Relaxed structures: P-421c Pd4S(100) on Fm-3m CaO(100)

2 cells of Pd4S(100) on 5 of CaO(100), with [01-1] along [01-3]; the film is strained by +4.3% and −4.3% in the plane and +0.5% along its normal. The learned potential PET-MAD placed the film on the substrate, for up to three pairs of terminations. DFT then relaxed up to 6 Å on each side of the interface, with the rest of the substrate held and the rest of the film rigid, and the same atoms of each slab alone.

The interface (40 Ca, 40 O, 40 Pd and 10 S atoms), relaxed in r2SCAN+rVV10:
130
Lattice="3.3892 6.7783 0 -6.7783 3.3892 0 0 0 44.8" pbc="T T F"
Ca -1.694 1.692 7.02
Ca -5.083 5.081 7.02
Ca -1.694 5.081 7.02
Ca 1.696 5.081 7.02
Ca -1.694 8.47 7.02
O -3.39 3.386 7.051
O -0.001 3.386 7.051
O -3.39 6.775 7.051
O -0.001 6.775 7.051
O 3.389 6.775 7.051
O -1.695 1.694 9.396
Ca -6.778 3.388 9.386
Ca -3.389 3.388 9.386
Ca 0.001 3.388 9.386
O -5.085 5.084 9.396
O -1.695 5.084 9.396
O 1.694 5.084 9.396
Ca -3.389 6.777 9.386
Ca 0.001 6.777 9.386
O -1.695 8.473 9.396
O 0 0 11.778
Ca -1.695 1.695 11.778
O -3.389 3.389 11.778
O 0 3.389 11.778
Ca -5.084 5.084 11.778
Ca -1.695 5.084 11.778
Ca 1.695 5.084 11.778
O -3.389 6.778 11.778
O 0 6.778 11.778
Ca -1.695 8.473 11.778
Ca 0 0 14.175
O -1.695 1.695 14.175
Ca -3.389 3.389 14.175
Ca 0 3.389 14.175
O -5.084 5.084 14.175
O -1.695 5.084 14.175
O 1.695 5.084 14.175
Ca -3.389 6.778 14.175
Ca 0 6.778 14.175
O -1.695 8.473 14.175
O 0 0 16.571
Ca -1.695 1.695 16.571
O -3.389 3.389 16.571
O 0 3.389 16.571
Ca -5.084 5.084 16.571
Ca -1.695 5.084 16.571
Ca 1.695 5.084 16.571
O -3.389 6.778 16.571
O 0 6.778 16.571
Ca -1.695 8.473 16.571
Ca 0 0 18.968
O -1.695 1.695 18.968
Ca -3.389 3.389 18.968
Ca 0 3.389 18.968
O -5.084 5.084 18.968
O -1.695 5.084 18.968
O 1.695 5.084 18.968
Ca -3.389 6.778 18.968
Ca 0 6.778 18.968
O -1.695 8.473 18.968
O -6.768 3.384 21.336
Ca 1.678 5.079 21.329
O -3.386 6.759 21.348
Ca -1.672 8.455 21.332
Ca -1.682 1.692 21.36
O -3.375 3.388 21.384
O -0.011 3.386 21.371
Ca -5.087 5.081 21.355
Ca -1.693 5.078 21.373
O 0.002 6.774 21.368
O 1.696 5.071 23.598
O -1.675 8.451 23.632
O -1.658 1.694 23.695
O -5.129 5.056 23.679
Ca -3.402 6.83 23.71
Ca -3.353 10.053 23.674
Ca -3.4 3.337 23.788
Ca 0.042 3.439 23.818
O -1.714 5.1 23.763
Ca 0.004 6.771 23.813
Pd -1.16 1.347 25.739
Pd -4.994 4.945 25.848
Pd -2.226 5.375 25.904
Pd -4.627 7.573 26.427
Pd -2.186 8.839 26.5
Pd 0.202 6.463 26.807
Pd -3.043 2.824 26.873
Pd -0.398 3.68 26.925
S 2.508 6.296 27.08
S -3.734 4.855 27.712
Pd -0.797 1.46 28.349
Pd -2.405 6.675 28.263
Pd -5.185 6.287 28.827
Pd -5.191 3.458 28.982
Pd -0.093 7.978 29.003
Pd -0.071 5.153 29.13
Pd 2.591 5.525 29.291
Pd -2.47 3.885 29.41
S -0.356 2.998 30.22
S -2.048 8.106 30.208
Pd -1.543 1.015 30.934
Pd -3.278 6.178 30.903
Pd -5.673 4.852 31.385
Pd -0.589 6.547 31.385
Pd -3.937 2.608 31.564
Pd 1.147 4.303 31.564
Pd -1.55 3.915 32.023
Pd -3.244 8.999 32.023
S -3.722 4.726 32.754
S 1.362 6.421 32.754
Pd -0.766 1.597 33.516
Pd -2.461 6.681 33.516
Pd -5.117 6.285 33.966
Pd -0.033 7.979 33.966
Pd -5.202 3.432 34.085
Pd -0.119 5.126 34.085
Pd -2.528 3.909 34.579
Pd 2.556 5.603 34.579
S -0.289 3.031 35.329
S -1.983 8.115 35.329
Pd -1.55 1.286 36.273
Pd -3.244 6.37 36.273
Pd -5.602 4.931 36.508
Pd -0.518 6.626 36.508
Pd -3.965 2.656 36.683
Pd 1.119 4.35 36.683
Pd -1.59 4.116 37.074
Pd -3.285 9.2 37.074
S -3.694 4.666 37.785
S 1.39 6.361 37.785

The strained slab of P-421c Pd4S(100) alone (40 Pd and 10 S atoms), relaxed in r2SCAN+rVV10:
50
Lattice="3.3892 6.7783 0 -6.7783 3.3892 0 0 0 25.6" pbc="T T F"
Pd -2.093 1.384 6.849
Pd -3.787 6.467 6.85
Pd 0.586 1.467 7.295
Pd -1.108 6.55 7.297
Pd -3.83 9.122 7.448
Pd -2.136 4.039 7.45
Pd -4.555 2.501 7.762
Pd 0.528 4.196 7.762
S -4.136 4.702 8.139
S 0.95 6.398 8.139
Pd -1.145 2.171 9.238
Pd -2.839 7.256 9.238
Pd -5.217 6.038 9.786
Pd -0.134 7.732 9.786
Pd -6.111 3.257 10.035
Pd -1.026 4.951 10.035
Pd -3.44 3.807 10.124
Pd 1.643 5.502 10.124
S -0.311 3.002 11.185
S -2.006 8.086 11.185
Pd -1.53 1.053 11.783
Pd -3.225 6.137 11.783
Pd -5.629 4.82 12.293
Pd -0.545 6.514 12.293
Pd -3.893 2.576 12.472
Pd 1.191 4.271 12.472
Pd -1.506 3.882 12.931
Pd -3.201 8.966 12.931
S -3.678 4.694 13.662
S 1.405 6.389 13.662
Pd -0.723 1.564 14.424
Pd -2.418 6.648 14.424
Pd -5.073 6.252 14.874
Pd 0.01 7.947 14.874
Pd -5.159 3.399 14.993
Pd -0.075 5.094 14.993
Pd -2.484 3.876 15.487
Pd 2.6 5.571 15.487
S -0.245 2.999 16.237
S -1.94 8.082 16.237
Pd -1.506 1.254 17.181
Pd -3.201 6.338 17.181
Pd -5.558 4.899 17.416
Pd -0.474 6.593 17.416
Pd -3.921 2.623 17.591
Pd 1.163 4.318 17.591
Pd -1.547 4.084 17.982
Pd -3.241 9.168 17.982
S -3.65 4.634 18.693
S 1.433 6.329 18.693

The interface (40 Ca, 40 O, 40 Pd and 10 S atoms), relaxed in r2SCAN+rVV10:
130
Lattice="3.3892 6.7783 0 -6.7783 3.3892 0 0 0 44.8" pbc="T T F"
Ca -1.694 1.692 6.918
O -3.39 3.386 6.949
O -0.001 3.386 6.949
Ca -5.083 5.081 6.918
Ca -1.694 5.081 6.918
Ca 1.696 5.081 6.918
O -3.39 6.775 6.949
O -0.001 6.775 6.949
O 3.389 6.775 6.949
Ca -1.694 8.47 6.918
O -1.695 1.694 9.294
Ca -6.778 3.388 9.284
Ca -3.389 3.388 9.284
Ca 0.001 3.388 9.284
O -5.085 5.084 9.294
O -1.695 5.084 9.294
O 1.694 5.084 9.294
Ca -3.389 6.777 9.284
Ca 0.001 6.777 9.284
O -1.695 8.473 9.294
O 0 0 11.676
Ca -1.695 1.695 11.676
O -3.389 3.389 11.676
O 0 3.389 11.676
Ca -5.084 5.084 11.676
Ca -1.695 5.084 11.676
Ca 1.695 5.084 11.676
O -3.389 6.778 11.676
O 0 6.778 11.676
Ca -1.695 8.473 11.676
Ca 0 0 14.073
O -1.695 1.695 14.073
Ca -3.389 3.389 14.073
Ca 0 3.389 14.073
O -5.084 5.084 14.073
O -1.695 5.084 14.073
O 1.695 5.084 14.073
Ca -3.389 6.778 14.073
Ca 0 6.778 14.073
O -1.695 8.473 14.073
O 0 0 16.469
Ca -1.695 1.695 16.469
O -3.389 3.389 16.469
O 0 3.389 16.469
Ca -5.084 5.084 16.469
Ca -1.695 5.084 16.469
Ca 1.695 5.084 16.469
O -3.389 6.778 16.469
O 0 6.778 16.469
Ca -1.695 8.473 16.469
Ca 0 0 18.866
O -1.695 1.695 18.866
Ca -3.389 3.389 18.866
Ca 0 3.389 18.866
O -5.084 5.084 18.866
O -1.695 5.084 18.866
O 1.695 5.084 18.866
Ca -3.389 6.778 18.866
Ca 0 6.778 18.866
O -1.695 8.473 18.866
Ca -1.691 8.473 21.245
O -0.004 0.003 21.258
Ca -1.694 1.702 21.251
O -3.387 3.394 21.262
O 0.004 3.397 21.281
Ca -5.08 5.091 21.251
Ca -1.696 5.085 21.26
Ca 1.689 5.087 21.262
O -3.392 6.786 21.272
O 0 6.773 21.268
O -1.699 8.499 23.543
O -1.714 1.695 23.557
Ca -6.763 3.389 23.609
Ca -3.4 3.378 23.648
O -5.055 5.098 23.564
O -1.705 5.062 23.591
O 1.693 5.111 23.635
Ca 0 3.391 23.68
Ca -3.396 6.799 23.653
Ca 0.006 6.798 23.65
S -0.016 1.582 26.165
S -1.681 6.655 26.158
Pd -3.042 4.88 26.703
Pd 2.069 6.52 26.657
Pd -5.372 3.45 27.171
Pd -0.288 5.16 27.209
Pd 1.408 2.883 27.419
Pd -0.259 7.966 27.407
Pd -1.325 2.588 27.722
Pd -3.018 7.646 27.712
S -3.449 3.323 28.5
S 1.653 5.021 28.536
Pd 2.89 6.986 29.247
Pd -2.187 5.28 29.279
Pd -4.859 4.857 29.767
Pd 0.227 6.551 29.778
Pd 0.155 3.717 29.903
Pd -1.543 8.803 29.881
Pd -2.235 2.43 30.364
Pd -3.918 7.513 30.365
S -0.052 1.629 31.087
S -1.739 6.715 31.094
Pd -2.988 4.755 31.837
Pd 2.096 6.45 31.837
Pd -5.373 3.45 32.304
Pd -0.289 5.144 32.304
Pd 1.447 2.901 32.482
Pd -0.248 7.984 32.482
Pd -1.25 2.513 32.942
Pd -2.945 7.596 32.942
S -3.408 3.34 33.587
S 1.676 5.034 33.587
Pd 0.328 0.806 34.627
Pd -1.367 5.889 34.627
Pd -3.973 5.343 34.7
Pd 1.111 7.037 34.7
Pd 0.412 3.639 34.989
Pd -1.283 8.723 34.989
Pd -2.218 3.223 35.493
Pd -3.913 8.307 35.493
S 0.431 1.885 36.639
S -1.264 6.968 36.639
Pd -4.706 3.769 37.041
Pd 0.378 5.463 37.041
Pd -2.532 5.27 37.3
Pd 2.552 6.964 37.3
Pd -3.128 1.603 37.444
Pd -4.822 6.687 37.444
Pd -0.963 3.139 37.834
Pd -2.658 8.223 37.834

The strained slab of P-421c Pd4S(100) alone (40 Pd and 10 S atoms), relaxed in r2SCAN+rVV10:
50
Lattice="3.3892 6.7783 0 -6.7783 3.3892 0 0 0 25.6" pbc="T T F"
S 0 1.569 6.936
S -1.694 6.652 6.936
Pd -3.04 4.903 7.603
Pd 2.043 6.598 7.603
Pd -5.396 3.479 8.059
Pd -0.312 5.173 8.059
Pd 1.384 2.879 8.251
Pd -0.311 7.963 8.251
Pd -1.326 2.558 8.534
Pd -3.02 7.642 8.533
S -3.426 3.308 9.343
S 1.658 5.002 9.343
Pd -2.167 5.293 10.143
Pd 2.917 6.988 10.143
Pd -4.83 4.867 10.617
Pd 0.254 6.561 10.617
Pd 0.167 3.716 10.726
Pd -1.528 8.8 10.726
Pd -2.214 2.434 11.206
Pd -3.908 7.518 11.206
S -0.024 1.635 11.937
S -1.718 6.718 11.937
Pd -2.966 4.748 12.684
Pd 2.118 6.442 12.684
Pd -5.351 3.443 13.15
Pd -0.268 5.137 13.15
Pd -5.31 6.283 13.329
Pd -0.226 7.977 13.329
Pd -1.229 2.505 13.788
Pd -2.923 7.589 13.788
S -3.386 3.332 14.433
S 1.698 5.027 14.433
Pd 0.349 0.798 15.473
Pd -3.951 5.335 15.546
Pd -1.345 5.882 15.473
Pd 1.133 7.03 15.546
Pd 0.433 3.632 15.836
Pd -1.261 8.716 15.836
Pd -2.196 3.216 16.34
Pd -3.891 8.3 16.34
S 0.452 1.877 17.485
S -1.242 6.961 17.485
Pd -4.684 3.762 17.888
Pd 0.4 5.456 17.888
Pd -2.51 5.263 18.147
Pd 2.574 6.957 18.147
Pd -3.106 1.596 18.291
Pd -4.801 6.68 18.291
Pd -0.942 3.131 18.681
Pd -2.636 8.215 18.681
